Relaxed point defects in LaIn3S6 (P21/m)

Each is one defect in a periodic cell, named by the atoms that it adds and removes. Nearby atoms may have rearranged, and its site needn't be the most stable one. Unless it was free, the lattice is the bulk crystal's, which may come from another functional.

One S vacancy (In18La6S35, charge +2), relaxed in r2SCAN:
59
Lattice="-11.041 0 0.0207 4.4273 0 -10.4614 0 -11.7644 0" pbc="T T T"
La -4.602 -6.871 -9.836
La -4.603 -2.933 -9.837
La -4.341 -10.784 -9.721
S -2.325 -4.901 -9.687
S -2.239 -8.783 -9.61
S -2.239 -1.018 -9.609
S 3.521 -6.851 -9.354
S 3.517 -2.948 -9.36
In -0.7 -6.848 -8.719
In -0.699 -2.951 -8.719
In -0.671 -10.781 -8.615
S 1.03 -8.874 -8.38
S 1.031 -0.925 -8.383
S 0.867 -4.9 -8.311
S -5.275 -8.883 -7.667
S -5.277 -0.918 -7.662
S -5.083 -4.901 -7.644
In -7.684 -4.902 -7.429
In -7.838 -8.677 -7.073
In -7.841 -1.123 -7.071
S -2.169 -10.782 -6.39
S -2.194 -6.885 -6.383
S -2.186 -2.919 -6.383
In -4.984 -10.781 -5.761
S -7.542 -10.782 -5.726
In -4.893 -6.848 -5.749
In -4.895 -2.952 -5.748
S -7.449 -6.732 -5.639
S -7.452 -3.071 -5.639
S 0.82 -4.903 -4.811
S 0.891 -8.853 -4.656
In -1.671 -8.828 -4.736
In -1.724 -4.902 -4.746
In -1.67 -0.976 -4.738
S 0.891 -0.95 -4.656
S -4.419 -8.83 -4.126
S -4.405 -4.899 -4.089
S -4.426 -0.971 -4.126
In 1.122 -6.808 -3.182
In 1.126 -2.997 -3.184
In 1.077 -10.782 -2.96
S -1.548 -10.783 -2.827
S -1.479 -6.873 -2.837
S -1.475 -2.926 -2.834
S -7.451 -10.78 -2.117
S -7.548 -6.909 -2.122
S -7.543 -2.893 -2.126
In -5.87 -8.825 -1.797
In -5.974 -4.901 -1.772
In -5.87 -0.973 -1.793
S -10.16 -4.903 -1.149
S -10.257 -8.996 -0.901
S -10.252 -0.806 -0.906
S -4.316 -6.852 -0.836
S -4.313 -2.947 -0.838
S -4.258 -10.778 -0.742
La -2.107 -8.743 -0.736
La -2.106 -1.046 -0.735
La -2.045 -4.903 -0.644

One S vacancy (In18La6S35, charge -2), relaxed in r2SCAN:
59
Lattice="-11.041 0 0.0207 4.4273 0 -10.4614 0 -11.7644 0" pbc="T T T"
La -4.472 -10.776 -9.852
La -4.534 -6.84 -9.869
La -4.521 -2.935 -9.849
S -2.363 -8.722 -9.728
S -2.289 -4.873 -9.673
S -2.327 -1.072 -9.68
S 3.623 -10.748 -9.363
S 3.611 -6.865 -9.375
S 3.628 -2.94 -9.322
In -0.703 -6.878 -8.69
In -0.658 -2.906 -8.698
S 0.946 -8.802 -8.397
S 0.893 -4.895 -8.266
S 0.977 -1.002 -8.322
In -0.866 -10.813 -7.966
S -5.062 -8.853 -7.596
S -5.067 -4.888 -7.642
S -5.013 -0.894 -7.589
In -7.742 -8.79 -7.375
In -7.681 -4.885 -7.356
In -7.667 -0.981 -7.379
S -2.178 -6.838 -6.4
S -2.171 -2.895 -6.295
In -4.87 -2.925 -5.8
S -7.547 -10.781 -5.748
In -4.887 -6.882 -5.742
S -7.454 -6.844 -5.75
S -7.426 -2.921 -5.734
In -5.038 -10.689 -5.615
In -1.838 -9.354 -5.286
S 0.793 -8.857 -4.76
In -1.693 -4.981 -4.675
S 0.861 -4.9 -4.716
S 0.785 -0.993 -4.736
In -1.746 -1.121 -4.43
S -4.414 -4.885 -4.124
S -4.392 -0.961 -4.113
S -4.578 -8.773 -3.97
In 1.081 -10.764 -3.137
In 1.013 -6.917 -3.139
In 1.147 -2.953 -3.09
S -1.499 -10.871 -2.773
S -1.531 -6.796 -2.764
S -1.48 -2.984 -2.722
S -7.52 -10.808 -2.19
S -7.544 -6.817 -2.204
S -7.432 -2.908 -2.21
In -5.96 -8.81 -1.754
In -5.902 -4.903 -1.769
In -5.852 -0.928 -1.658
S -10.174 -8.828 -1.127
S -10.127 -4.864 -1.106
S -10.148 -0.993 -1.088
S -4.319 -10.782 -0.824
S -4.298 -6.807 -0.786
S -4.258 -2.95 -0.793
La -2.106 -8.839 -0.708
La -2.017 -4.912 -0.579
La -2.058 -0.95 -0.55

One S vacancy (In18La6S35, charge -1, atomic moments summing to 0.7 μB), relaxed in r2SCAN:
59
Lattice="-11.041 0 0.0207 4.4273 0 -10.4614 0 -11.7644 0" pbc="T T T"
La -4.512 -10.775 -9.86
La -4.531 -6.858 -9.847
La -4.532 -2.919 -9.824
S -2.339 -8.775 -9.685
S -2.296 -4.868 -9.667
S -2.327 -1.007 -9.613
S 3.592 -10.752 -9.372
S 3.598 -6.876 -9.363
S 3.6 -2.917 -9.325
In -0.719 -6.85 -8.703
In -0.677 -2.909 -8.683
S 0.917 -8.787 -8.387
S 0.893 -4.888 -8.27
S 0.911 -0.96 -8.306
In -0.841 -10.735 -8.036
S -5.073 -8.891 -7.579
S -5.08 -4.895 -7.643
S -5.054 -0.888 -7.571
In -7.744 -8.784 -7.388
In -7.709 -1.005 -7.388
In -7.69 -4.893 -7.337
S -2.161 -6.85 -6.404
S -2.18 -2.911 -6.293
S -7.645 -10.791 -5.772
In -4.887 -2.937 -5.783
S -7.435 -6.859 -5.742
In -4.872 -6.892 -5.746
S -7.442 -2.927 -5.726
In -5.179 -10.745 -5.61
In -1.644 -9.282 -5.337
S 0.873 -8.824 -4.739
In -1.693 -4.983 -4.666
S 0.866 -4.902 -4.707
S 0.794 -1.009 -4.735
In -1.733 -1.148 -4.446
S -4.467 -8.844 -4.072
S -4.415 -4.896 -4.115
S -4.386 -0.96 -4.129
In 1.086 -10.779 -3.136
In 1.032 -6.889 -3.103
In 1.153 -2.958 -3.085
S -1.511 -10.844 -2.858
S -1.522 -6.792 -2.766
S -1.481 -2.99 -2.724
S -7.496 -10.799 -2.206
S -7.504 -6.851 -2.181
S -7.432 -2.901 -2.174
In -5.905 -8.832 -1.76
In -5.899 -4.903 -1.775
In -5.865 -0.925 -1.628
S -10.172 -8.827 -1.13
S -10.117 -4.87 -1.082
S -10.155 -0.985 -1.108
S -4.312 -10.772 -0.814
S -4.299 -6.824 -0.795
S -4.274 -2.932 -0.779
La -2.086 -8.828 -0.723
La -2.019 -4.907 -0.571
La -2.064 -0.94 -0.581

One La vacancy (In18La5S36, charge -3), loosely relaxed in r2SCAN:
59
Lattice="-11.041 0 0.0207 4.4273 0 -10.4614 0 -11.7644 0" pbc="T T T"
La -4.555 -6.982 -9.839
La -4.555 -2.819 -9.839
S -2.335 -4.898 -9.662
S -2.28 -8.799 -9.626
S -2.285 -0.988 -9.629
S 3.565 -10.783 -9.404
S 3.554 -6.859 -9.359
S 3.552 -2.932 -9.361
In -0.789 -10.779 -8.686
In -0.731 -6.893 -8.711
In -0.737 -2.899 -8.71
S 0.88 -8.831 -8.274
S 0.854 -4.895 -8.284
S 0.875 -0.964 -8.264
S -5.117 -4.898 -7.656
S -5.064 -8.76 -7.574
S -5.062 -1.031 -7.574
In -7.663 -8.85 -7.426
In -7.662 -0.951 -7.427
In -7.724 -4.896 -7.335
S -2.169 -10.781 -6.327
S -2.133 -6.852 -6.333
S -2.139 -2.944 -6.337
S -7.468 -10.784 -5.807
In -4.893 -10.78 -5.83
S -7.539 -6.876 -5.762
In -4.966 -6.899 -5.779
S -7.543 -2.921 -5.757
In -4.971 -2.897 -5.783
S 0.837 -8.869 -4.683
In -1.702 -8.829 -4.671
In -1.686 -4.896 -4.699
In -1.704 -0.97 -4.673
S 0.837 -0.929 -4.682
S 0.871 -4.897 -4.609
S -4.474 -4.895 -4.153
S -4.395 -8.825 -4.095
S -4.393 -0.967 -4.094
In 1.053 -6.927 -3.029
In 1.047 -2.868 -3.024
In 1.118 -10.783 -2.904
S -1.556 -10.783 -2.78
S -1.568 -6.832 -2.81
S -1.575 -2.96 -2.808
S -7.323 -10.773 -2.509
S -7.448 -6.857 -2.181
S -7.452 -2.933 -2.182
In -5.886 -4.894 -1.75
In -5.936 -8.849 -1.686
In -5.944 -0.934 -1.685
S -10.157 -8.799 -1.15
S -10.143 -4.895 -1.05
S -10.166 -0.995 -1.145
S -4.298 -10.776 -0.752
S -4.267 -6.843 -0.794
S -4.276 -2.95 -0.792
La -2.035 -8.848 -0.596
La -2.038 -4.89 -0.618
La -2.056 -0.941 -0.589

One La vacancy (In18La5S36, charge -2, atomic moments summing to 0.7 μB), loosely relaxed in r2SCAN:
59
Lattice="-11.041 0 0.0207 4.4273 0 -10.4614 0 -11.7644 0" pbc="T T T"
La -4.546 -6.973 -9.819
La -4.548 -2.822 -9.821
S -2.334 -4.894 -9.661
S -2.281 -8.806 -9.632
S -2.283 -0.983 -9.639
S 3.64 -10.779 -9.413
S 3.553 -6.864 -9.366
S 3.555 -2.927 -9.366
In -0.806 -10.78 -8.676
In -0.721 -6.901 -8.717
In -0.724 -2.894 -8.727
S 0.91 -8.859 -8.281
S 0.86 -4.898 -8.294
S 0.909 -0.938 -8.292
S -5.122 -4.898 -7.651
S -5.064 -8.761 -7.566
S -5.063 -1.031 -7.563
In -7.652 -8.774 -7.409
In -7.652 -1.025 -7.411
In -7.727 -4.899 -7.329
S -2.125 -6.857 -6.35
S -2.131 -2.937 -6.353
S -2.152 -10.782 -6.326
S -7.481 -10.781 -5.853
In -4.879 -10.777 -5.821
In -4.964 -6.897 -5.766
In -4.962 -2.904 -5.769
S -7.537 -6.854 -5.73
S -7.538 -2.944 -5.731
In -1.698 -8.821 -4.681
In -1.682 -4.896 -4.725
In -1.699 -0.977 -4.68
S 0.849 -8.855 -4.639
S 0.868 -4.899 -4.619
S 0.848 -0.939 -4.648
S -4.392 -8.828 -4.089
S -4.465 -4.9 -4.143
S -4.394 -0.964 -4.093
In 1.044 -6.898 -3.01
In 1.042 -2.891 -3.015
In 1.103 -10.784 -2.884
S -1.564 -10.781 -2.781
S -1.569 -6.832 -2.815
S -1.569 -2.965 -2.815
S -7.321 -10.772 -2.612
S -7.481 -6.871 -2.157
S -7.481 -2.918 -2.169
In -5.945 -8.855 -1.695
In -5.913 -4.892 -1.749
In -5.947 -0.929 -1.704
S -10.183 -8.847 -1.092
S -10.18 -0.95 -1.102
S -10.155 -4.898 -1.044
S -4.301 -10.777 -0.751
S -4.288 -6.837 -0.804
S -4.29 -2.954 -0.809
La -2.072 -8.818 -0.635
La -2.053 -4.891 -0.618
La -2.068 -0.973 -0.64

One In vacancy (In17La6S36, charge -3), relaxed in r2SCAN:
59
Lattice="-11.041 0 0.0207 4.4273 0 -10.4614 0 -11.7644 0" pbc="T T T"
La -4.507 -6.855 -9.859
La -4.507 -2.957 -9.861
La -4.412 -10.788 -9.771
S -2.339 -8.732 -9.669
S -2.288 -4.903 -9.65
S -2.341 -1.076 -9.67
S 3.654 -10.785 -9.365
S 3.605 -6.799 -9.403
S 3.606 -3.005 -9.402
In -0.615 -6.994 -8.674
In -0.618 -2.812 -8.672
S 0.938 -8.929 -8.328
S 0.855 -4.903 -8.294
S 0.937 -0.877 -8.329
S -5.152 -8.788 -7.645
S -5.075 -4.901 -7.639
S -5.152 -1.015 -7.645
In -7.714 -4.902 -7.423
In -7.796 -8.798 -7.344
In -7.797 -1.004 -7.344
S -2.182 -6.875 -6.331
S -2.181 -2.933 -6.331
S -2.367 -10.785 -6.25
In -4.924 -6.872 -5.775
S -7.482 -6.822 -5.755
S -7.483 -2.981 -5.755
In -4.925 -2.933 -5.776
S -7.445 -10.783 -5.737
In -4.901 -10.786 -5.687
In -1.762 -8.863 -4.672
S 0.825 -8.834 -4.723
In -1.727 -4.904 -4.689
S 0.827 -4.905 -4.718
S 0.824 -0.975 -4.723
In -1.762 -0.944 -4.672
S -4.496 -8.766 -4.058
S -4.434 -4.902 -4.107
S -4.496 -1.04 -4.056
In 1.1 -10.788 -3.084
In 1.092 -6.882 -3.098
In 1.092 -2.927 -3.099
S -1.467 -10.785 -2.752
S -1.519 -6.885 -2.803
S -1.518 -2.922 -2.803
S -7.51 -10.784 -2.163
S -7.464 -6.869 -2.226
S -7.466 -2.935 -2.225
In -5.887 -8.847 -1.663
In -5.918 -4.901 -1.713
In -5.887 -0.956 -1.663
S -10.138 -4.902 -1.169
S -10.153 -8.823 -1.085
S -10.153 -0.98 -1.085
S -4.285 -10.785 -0.945
S -4.276 -6.837 -0.798
S -4.276 -2.965 -0.797
La -2.035 -4.9 -0.646
La -2.087 -8.844 -0.538
La -2.086 -0.956 -0.539

One In vacancy (In17La6S36, charge -2, atomic moments summing to 0.7 μB), loosely relaxed in r2SCAN:
59
Lattice="-11.041 0 0.0207 4.4273 0 -10.4614 0 -11.7644 0" pbc="T T T"
La -4.503 -6.849 -9.855
La -4.501 -2.963 -9.859
La -4.388 -10.788 -9.755
S -2.32 -8.738 -9.685
S -2.285 -4.901 -9.657
S -2.317 -1.07 -9.69
S 3.661 -10.785 -9.387
S 3.606 -6.805 -9.393
S 3.617 -3.006 -9.395
In -0.614 -6.986 -8.67
In -0.619 -2.825 -8.674
S 0.944 -8.933 -8.31
S 0.87 -4.906 -8.298
S 0.942 -0.879 -8.31
S -5.144 -8.784 -7.647
S -5.075 -4.902 -7.634
S -5.139 -1.018 -7.64
In -7.71 -4.902 -7.411
In -7.777 -1.029 -7.353
In -7.781 -8.779 -7.345
S -2.193 -6.872 -6.342
S -2.195 -2.932 -6.339
S -2.385 -10.785 -6.225
S -7.465 -10.788 -5.771
In -4.936 -6.867 -5.77
In -4.936 -2.94 -5.767
In -4.921 -10.781 -5.691
S -7.494 -6.825 -5.747
S -7.495 -2.98 -5.747
In -1.771 -8.85 -4.684
S 0.815 -8.846 -4.7
In -1.72 -4.902 -4.705
S 0.829 -4.907 -4.733
In -1.773 -0.957 -4.68
S 0.816 -0.957 -4.696
S -4.497 -8.78 -4.055
S -4.422 -4.905 -4.107
S -4.497 -1.019 -4.057
In 1.088 -10.785 -3.053
In 1.086 -6.866 -3.103
In 1.085 -2.944 -3.104
S -1.52 -6.886 -2.81
S -1.519 -2.918 -2.807
S -1.535 -10.789 -2.742
S -7.491 -10.78 -2.184
S -7.477 -6.851 -2.225
S -7.482 -2.948 -2.227
In -5.908 -8.816 -1.692
In -5.914 -4.899 -1.712
In -5.907 -0.982 -1.694
S -10.148 -4.902 -1.159
S -10.145 -8.832 -1.088
S -10.143 -0.965 -1.086
S -4.25 -10.781 -0.924
S -4.276 -6.849 -0.794
S -4.277 -2.953 -0.796
La -2.037 -4.9 -0.645
La -2.054 -8.822 -0.538
La -2.054 -0.984 -0.53

One interstitial S atom (In18La6S37, charge -2), loosely relaxed in r2SCAN:
61
Lattice="-11.041 0 0.0207 4.4273 0 -10.4614 0 -11.7644 0" pbc="T T T"
La -4.493 -10.82 -9.852
La -4.545 -6.912 -9.852
La -4.658 -3.031 -9.895
S -2.488 -1.194 -9.945
S -2.305 -8.748 -9.737
S -2.402 -4.963 -9.697
S 3.614 -10.738 -9.341
S 3.605 -6.918 -9.322
S 3.561 -3.015 -9.319
In -0.295 -10.71 -8.836
In -0.784 -6.826 -8.733
In -0.714 -2.963 -8.72
S 0.905 -4.958 -8.271
S 1.04 -1.031 -8.296
S 0.927 -8.715 -8.202
S -2.343 -11.734 -8.015
S -5.004 -8.862 -7.576
S -5.111 -4.955 -7.624
S -5.145 -1.013 -7.61
In -7.595 -8.86 -7.377
In -7.718 -4.966 -7.334
In -7.679 -1.004 -7.284
S -2.199 -6.853 -6.33
S -2.256 -2.917 -6.279
S -2.356 -10.728 -5.945
In -4.911 -2.995 -5.77
S -7.492 -10.782 -5.684
S -7.473 -6.923 -5.72
In -4.917 -6.887 -5.732
S -7.475 -3.002 -5.71
In -4.968 -10.791 -5.61
S 0.809 -4.931 -4.759
S 0.831 -8.827 -4.703
In -1.743 -4.88 -4.699
S 0.806 -0.951 -4.726
In -1.721 -8.707 -4.528
In -1.743 -1.036 -4.534
S -4.453 -4.938 -4.068
S -4.523 -8.797 -3.969
S -4.5 -1.056 -4.028
In 1.093 -2.962 -3.165
In 1.064 -10.78 -3.075
In 1.094 -6.865 -3.112
S -1.525 -6.837 -2.763
S -1.488 -2.975 -2.753
S -1.519 -10.798 -2.681
S -7.533 -10.797 -2.181
S -7.523 -6.829 -2.224
S -7.561 -3.023 -2.213
In -5.942 -1.051 -1.905
In -5.985 -8.792 -1.779
In -5.888 -4.918 -1.747
S -10.164 -8.82 -1.13
S -10.224 -4.985 -1.13
S -10.197 -0.999 -1.104
S -4.241 -2.978 -0.864
S -4.273 -10.806 -0.83
S -4.277 -6.87 -0.791
La -2.031 -8.825 -0.589
La -2.092 -4.919 -0.557
La -2.027 -1.008 -0.537

One interstitial S atom (In18La6S37, charge -1, atomic moments summing to 0.7 μB), loosely relaxed in r2SCAN:
61
Lattice="-11.041 0 0.0207 4.4273 0 -10.4614 0 -11.7644 0" pbc="T T T"
La -4.547 -6.901 -9.85
La -4.662 -3.03 -9.874
S -2.453 -1.224 -9.914
La -4.498 -10.825 -9.836
S -2.303 -8.743 -9.738
S -2.369 -4.943 -9.685
S 3.59 -10.758 -9.328
S 3.595 -6.897 -9.329
S 3.543 -3.018 -9.324
In -0.295 -10.695 -8.848
In -0.792 -6.838 -8.729
In -0.706 -2.981 -8.71
S 0.882 -4.96 -8.27
S 1.004 -1.042 -8.306
S 0.929 -8.705 -8.209
S -2.334 -11.73 -8.018
S -5.013 -8.863 -7.585
S -5.111 -4.95 -7.621
S -5.156 -1.019 -7.605
In -7.601 -8.853 -7.368
In -7.724 -4.957 -7.325
In -7.7 -1.014 -7.28
S -2.211 -6.865 -6.32
S -2.237 -2.92 -6.294
S -2.367 -10.738 -5.94
In -4.921 -2.992 -5.773
S -7.507 -10.786 -5.694
S -7.48 -6.915 -5.72
In -4.924 -6.882 -5.736
S -7.486 -2.999 -5.704
In -4.984 -10.787 -5.617
S 0.82 -4.922 -4.752
S 0.824 -8.836 -4.702
In -1.732 -4.886 -4.707
S 0.82 -0.963 -4.72
In -1.722 -8.715 -4.526
In -1.727 -1.039 -4.544
S -4.444 -4.929 -4.078
S -4.52 -8.792 -3.984
S -4.506 -1.05 -4.041
In 1.101 -2.961 -3.154
In 1.078 -10.786 -3.077
In 1.102 -6.866 -3.12
S -1.518 -6.843 -2.769
S -1.495 -2.975 -2.766
S -1.512 -10.794 -2.693
S -7.513 -10.795 -2.168
S -7.517 -6.824 -2.209
S -7.542 -3.014 -2.197
In -5.938 -1.042 -1.913
In -5.969 -8.782 -1.781
In -5.878 -4.918 -1.758
S -10.153 -8.829 -1.115
S -10.214 -4.969 -1.138
S -10.185 -1.006 -1.103
S -4.281 -10.81 -0.846
S -4.28 -6.867 -0.793
S -4.27 -2.972 -0.838
La -2.026 -8.823 -0.587
La -2.085 -4.923 -0.572
La -2.029 -1.008 -0.556

One interstitial La atom (In18La7S36, charge +3), loosely relaxed in r2SCAN:
61
Lattice="-11.041 0 0.0207 4.4273 0 -10.4614 0 -11.7644 0" pbc="T T T"
La -4.536 -10.776 -9.789
La -4.536 -6.874 -9.791
S -2.33 -4.92 -9.753
La -4.55 -2.944 -9.832
S -2.33 -0.962 -9.75
S -2.325 -8.823 -9.657
S 3.565 -10.787 -9.342
S 3.565 -6.856 -9.341
S 3.547 -2.939 -9.344
In -0.845 -2.942 -9.15
In -0.767 -10.743 -8.678
In -0.768 -6.902 -8.679
S 0.831 -4.896 -8.383
S 0.831 -0.984 -8.381
S 0.871 -8.822 -8.267
S -5.13 -8.822 -7.606
S -4.947 -4.864 -7.605
S -4.95 -1.016 -7.604
In -7.491 -4.999 -7.501
In -7.494 -0.879 -7.499
In -7.752 -8.824 -7.259
S -2.176 -10.786 -6.346
S -2.176 -6.859 -6.343
S -2.041 -2.94 -6.342
La 0.895 -2.94 -6.31
S -7.424 -2.941 -5.82
In -4.824 -2.941 -5.757
S -7.469 -10.837 -5.729
In -4.918 -10.736 -5.725
In -4.916 -6.908 -5.725
S -7.466 -6.807 -5.733
In -1.662 -8.824 -4.722
S 0.891 -8.824 -4.702
In -1.771 -4.98 -4.608
In -1.771 -0.9 -4.611
S 0.858 -4.981 -4.528
S 0.861 -0.901 -4.525
S -4.396 -8.822 -4.07
S -4.436 -4.905 -4.122
S -4.437 -0.976 -4.123
In 1.093 -10.653 -2.972
In 1.096 -6.994 -2.976
S -1.519 -10.75 -2.793
S -1.515 -6.898 -2.793
S -1.52 -2.94 -2.836
In 1.067 -2.942 -2.822
S -7.501 -10.745 -2.159
S -7.501 -6.9 -2.162
S -7.471 -2.939 -2.208
In -5.929 -4.94 -1.866
In -5.928 -0.94 -1.863
In -5.88 -8.822 -1.776
S -10.222 -8.822 -1.026
S -10.18 -4.922 -1.048
S -4.271 -2.939 -0.988
S -10.18 -0.957 -1.049
S -4.322 -10.794 -0.784
S -4.323 -6.845 -0.787
La -2.055 -4.916 -0.658
La -2.055 -0.957 -0.655
La -2.131 -8.818 -0.587

One interstitial La atom (In18La7S36, charge +2, atomic moments summing to 0.7 μB), loosely relaxed in r2SCAN:
61
Lattice="-11.041 0 0.0207 4.4273 0 -10.4614 0 -11.7644 0" pbc="T T T"
La -4.525 -10.766 -9.811
La -4.525 -6.885 -9.808
S -2.339 -4.966 -9.751
La -4.543 -2.942 -9.817
S -2.292 -8.824 -9.651
S -2.34 -0.918 -9.748
S 3.626 -10.741 -9.369
S 3.625 -6.905 -9.369
S 3.573 -2.939 -9.34
In -0.83 -2.942 -9.167
In -0.735 -10.757 -8.671
In -0.734 -6.888 -8.672
S 0.978 -5.003 -8.364
S 0.977 -0.877 -8.364
S 0.884 -8.823 -8.276
S -5.091 -8.823 -7.615
S -4.982 -4.872 -7.599
S -4.984 -1.008 -7.599
In -7.527 -5.032 -7.477
In -7.528 -0.847 -7.476
In -7.72 -8.823 -7.297
La 0.734 -2.942 -6.445
S -2.171 -10.803 -6.33
S -2.171 -6.837 -6.329
S -2.187 -2.939 -6.191
S -7.503 -2.941 -5.841
S -7.459 -10.801 -5.718
In -4.911 -10.733 -5.739
In -4.909 -6.912 -5.739
S -7.458 -6.844 -5.72
In -4.894 -2.94 -5.722
In -1.667 -8.822 -4.733
S 0.88 -8.824 -4.735
In -1.824 -4.952 -4.552
S 0.821 -4.953 -4.57
In -1.826 -0.926 -4.553
S 0.82 -0.929 -4.57
S -4.378 -8.822 -4.08
S -4.494 -4.924 -4.094
S -4.495 -0.957 -4.094
In 1.1 -10.671 -3.018
In 1.101 -6.976 -3.019
In 1.081 -2.942 -2.87
S -1.515 -10.763 -2.791
S -1.514 -6.882 -2.788
S -1.5 -2.941 -2.747
S -7.492 -10.73 -2.187
S -7.495 -6.915 -2.185
S -7.475 -2.939 -2.196
In -5.853 -8.822 -1.779
In -5.936 -4.951 -1.842
In -5.934 -0.928 -1.839
S -10.201 -8.824 -1.083
S -10.161 -4.925 -1.065
S -10.16 -0.958 -1.067
S -4.27 -2.936 -1.011
S -4.309 -10.79 -0.784
S -4.31 -6.85 -0.788
La -2.111 -8.821 -0.598
La -2.044 -4.902 -0.603
La -2.041 -0.966 -0.605

One interstitial In atom (In19La6S36, charge +3), relaxed in r2SCAN:
61
Lattice="-11.041 0 0.0207 4.4273 0 -10.4614 0 -11.7644 0" pbc="T T T"
La -4.504 -6.862 -9.882
La -4.552 -10.783 -9.819
La -4.556 -2.946 -9.817
S -2.301 -8.86 -9.739
S -2.301 -4.863 -9.737
S -2.309 -0.981 -9.528
S 3.567 -10.745 -9.368
S 3.598 -6.86 -9.415
S 3.565 -2.976 -9.367
In -0.727 -6.858 -8.743
In -0.668 -10.755 -8.631
In -0.67 -2.963 -8.634
S 0.888 -8.786 -8.321
S 0.887 -4.933 -8.318
S 0.888 -0.978 -8.246
S -5.1 -8.805 -7.661
S -5.104 -4.917 -7.659
In -7.631 -0.98 -7.585
S -5.022 -0.978 -7.645
In -7.714 -8.729 -7.456
In -7.717 -4.995 -7.452
S -2.182 -6.857 -6.412
S -2.133 -10.803 -6.343
S -2.131 -2.923 -6.345
S -7.393 -10.841 -5.844
In -4.809 -10.731 -5.839
S -7.485 -6.864 -5.76
In -4.914 -6.862 -5.763
In -4.808 -2.99 -5.84
S -7.391 -2.884 -5.845
S 0.892 -8.889 -4.739
In -1.66 -8.785 -4.748
In -1.653 -4.936 -4.747
S 0.897 -4.833 -4.746
In -1.57 -0.981 -4.749
S 1.028 -0.98 -4.575
S -4.401 -8.82 -4.13
S -4.404 -4.903 -4.13
In -7.363 -0.979 -4.141
S -4.719 -0.977 -4.103
In 1.175 -6.86 -3.238
In 0.949 -10.709 -2.971
In 0.948 -3.014 -2.971
S -1.62 -10.85 -2.885
S -1.446 -6.862 -2.878
S -1.619 -2.872 -2.881
S -7.437 -10.895 -2.247
S -7.475 -6.861 -2.204
S -7.44 -2.824 -2.246
In -5.85 -4.905 -1.851
In -5.849 -8.815 -1.847
In -5.75 -0.977 -1.376
S -10.157 -8.837 -1.129
S -10.157 -4.882 -1.127
S -10.191 -0.979 -1.071
S -4.29 -6.859 -0.845
S -4.27 -10.758 -0.748
La -2.052 -8.804 -0.683
La -2.052 -4.91 -0.685
S -4.271 -2.961 -0.749
La -2.056 -0.976 -0.612

One interstitial In atom (In19La6S36, charge +1), relaxed in r2SCAN:
61
Lattice="-11.041 0 0.0207 4.4273 0 -10.4614 0 -11.7644 0" pbc="T T T"
La -4.524 -10.79 -9.815
La -4.527 -6.89 -9.814
La -4.549 -2.961 -9.823
S -2.32 -4.933 -9.739
S -2.317 -0.981 -9.734
S -2.297 -8.835 -9.638
S 3.562 -2.953 -9.369
S 3.568 -10.789 -9.349
S 3.561 -6.873 -9.338
In -0.796 -2.956 -9.05
In -0.725 -6.88 -8.652
In -0.73 -10.787 -8.649
S 0.885 -8.837 -8.258
S 0.857 -4.868 -8.323
S 0.858 -1.028 -8.317
S -4.994 -0.974 -7.652
S -5.109 -8.835 -7.621
S -4.989 -4.936 -7.647
In -7.554 -4.986 -7.455
In -7.559 -0.922 -7.464
In -7.729 -8.833 -7.286
S -2.165 -10.803 -6.349
S -2.162 -6.87 -6.348
S -2.062 -2.947 -6.3
In 0.866 -2.948 -6.308
S -7.491 -2.951 -5.852
In -4.838 -2.956 -5.757
S -7.463 -10.824 -5.735
In -4.91 -10.77 -5.746
In -4.912 -6.897 -5.74
S -7.461 -6.85 -5.725
In -1.681 -8.834 -4.715
S 0.868 -8.828 -4.729
In -1.72 -4.956 -4.629
S 0.879 -4.942 -4.565
S 0.877 -0.963 -4.567
In -1.723 -0.945 -4.623
S -4.395 -8.837 -4.095
S -4.411 -4.952 -4.086
S -4.42 -0.956 -4.094
In 1.101 -10.702 -3.029
In 1.105 -6.962 -3.024
In 1.09 -2.95 -2.901
S -1.531 -10.774 -2.796
S -1.53 -6.899 -2.801
S -1.506 -2.952 -2.796
S -7.465 -10.755 -2.178
S -7.463 -6.918 -2.186
S -7.457 -2.958 -2.201
In -5.903 -4.956 -1.853
In -5.905 -0.956 -1.856
In -5.85 -8.837 -1.756
S -10.195 -8.834 -1.078
S -10.163 -4.934 -1.05
S -10.156 -0.979 -1.046
S -4.274 -2.951 -0.946
S -4.304 -6.865 -0.751
S -4.304 -10.807 -0.749
La -2.094 -8.832 -0.592
La -2.045 -4.918 -0.641
La -2.042 -0.983 -0.637

One interstitial In atom (In19La6S36, charge +2, atomic moments summing to 0.7 μB), relaxed in r2SCAN:
61
Lattice="-11.041 0 0.0207 4.4273 0 -10.4614 0 -11.7644 0" pbc="T T T"
La -4.5 -6.864 -9.883
La -4.543 -10.778 -9.828
La -4.548 -2.949 -9.83
S -2.288 -8.845 -9.73
S -2.291 -4.875 -9.734
S -2.305 -0.982 -9.529
S 3.575 -10.751 -9.39
S 3.604 -6.861 -9.402
S 3.572 -2.965 -9.393
In -0.725 -6.856 -8.733
In -0.672 -10.746 -8.625
In -0.672 -2.97 -8.629
S 0.887 -8.78 -8.3
S 0.888 -4.936 -8.305
S 0.88 -0.976 -8.257
S -5.075 -8.802 -7.667
S -5.076 -4.919 -7.667
S -5.047 -0.979 -7.667
In -7.65 -0.98 -7.579
In -7.696 -8.737 -7.446
In -7.697 -4.988 -7.441
S -2.151 -10.778 -6.362
S -2.185 -6.855 -6.396
S -2.147 -2.949 -6.361
S -7.425 -10.803 -5.87
S -7.423 -2.92 -5.871
In -4.831 -10.738 -5.845
S -7.465 -6.866 -5.752
In -4.905 -6.863 -5.763
In -4.829 -2.983 -5.848
S 0.882 -8.867 -4.748
In -1.669 -8.791 -4.739
In -1.663 -4.932 -4.737
S 0.887 -4.858 -4.748
In -1.643 -0.981 -4.736
S 0.981 -0.982 -4.596
S -4.408 -8.826 -4.131
S -4.41 -4.897 -4.132
In -7.402 -0.982 -4.142
S -4.645 -0.979 -4.133
In 1.162 -6.862 -3.217
In 0.967 -10.708 -2.997
In 0.971 -3.019 -2.995
S -1.602 -10.809 -2.858
S -1.459 -6.861 -2.865
S -1.597 -2.912 -2.852
S -7.429 -10.864 -2.211
S -7.473 -6.86 -2.21
S -7.435 -2.862 -2.214
In -5.851 -8.815 -1.833
In -5.851 -4.906 -1.839
In -5.752 -0.975 -1.402
S -10.149 -8.832 -1.136
S -10.154 -4.894 -1.126
S -10.165 -0.978 -1.083
S -4.284 -6.857 -0.838
S -4.26 -10.755 -0.738
La -2.051 -8.805 -0.669
La -2.052 -4.904 -0.67
S -4.262 -2.959 -0.743
La -2.037 -0.974 -0.626
